Relaxed crystal structures

EuCo2GeSi (I4mm), relaxed in r2SCAN:
{"group": "I4mm", "cell": {"a": 3.927, "c": 10.284}, "sites": [["Eu", "2a", 0, 0, 0], ["Co", "4b", 0, 0.5, 0.2446], ["Ge", "2a", 0, 0, 0.3664], ["Si", "2a", 0, 0, 0.6386]]}

LaCo2GeSi (I4mm), relaxed in r2SCAN:
{"group": "I4mm", "cell": {"a": 4.069, "c": 10.122}, "sites": [["La", "2a", 0, 0, 0], ["Co", "4b", 0, 0.5, 0.2443], ["Ge", "2a", 0, 0, 0.362], ["Si", "2a", 0, 0, 0.6424]]}

ThCo2GeSi (I4mm), relaxed in r2SCAN:
{"group": "I4mm", "cell": {"a": 4.108, "c": 9.566}, "sites": [["Th", "2a", 0, 0, 0], ["Co", "4b", 0, 0.5, 0.2428], ["Ge", "2a", 0, 0, 0.3655], ["Si", "2a", 0, 0, 0.637]]}

ThCo2GeAs (I4mm), relaxed in r2SCAN:
{"group": "I4mm", "cell": {"a": 4.122, "c": 9.763}, "sites": [["Th", "2a", 0, 0, 0], ["Co", "4b", 0, 0.5, 0.251], ["Ge", "2a", 0, 0, 0.3656], ["As", "2a", 0, 0, 0.636]]}

ThCo2GaGe (I4mm), relaxed in r2SCAN:
{"group": "I4mm", "cell": {"a": 4.137, "c": 9.944}, "sites": [["Th", "2a", 0, 0, 0], ["Co", "4b", 0, 0.5, 0.2487], ["Ga", "2a", 0, 0, 0.3697], ["Ge", "2a", 0, 0, 0.6314]]}

CeCo2GeSi (I4mm), relaxed in r2SCAN:
{"group": "I4mm", "cell": {"a": 4.074, "c": 9.561}, "sites": [["Ce", "2a", 0, 0, 0], ["Co", "4b", 0, 0.5, 0.2434], ["Ge", "2a", 0, 0, 0.3662], ["Si", "2a", 0, 0, 0.6371]]}

UCo2GeSi (I4mm), relaxed in r2SCAN:
{"group": "I4mm", "cell": {"a": 4.056, "c": 9.35}, "sites": [["U", "2a", 0, 0, 0], ["Co", "4b", 0, 0.5, 0.2414], ["Ge", "2a", 0, 0, 0.3688], ["Si", "2a", 0, 0, 0.6311]]}

ThCo2GaGe (P4/nmm), relaxed in r2SCAN:
{"group": "P4/nmm", "origin": 2, "cell": {"a": 4.089, "c": 9.877}, "sites": [["Th", "2c", 0.25, 0.25, 0.2486], ["Co", "2a", 0.75, 0.25, 0], ["Ga", "2b", 0.75, 0.25, 0.5], ["Co", "2c", 0.25, 0.25, 0.637], ["Ge", "2c", 0.25, 0.25, 0.8755]]}

ThCo2GaGe (P4/nmm), relaxed in r2SCAN:
{"group": "P4/nmm", "origin": 2, "cell": {"a": 4.142, "c": 9.714}, "sites": [["Th", "2c", 0.25, 0.25, 0.2487], ["Co", "2a", 0.75, 0.25, 0], ["Co", "2b", 0.75, 0.25, 0.5], ["Ga", "2c", 0.25, 0.25, 0.6157], ["Ge", "2c", 0.25, 0.25, 0.8861]]}
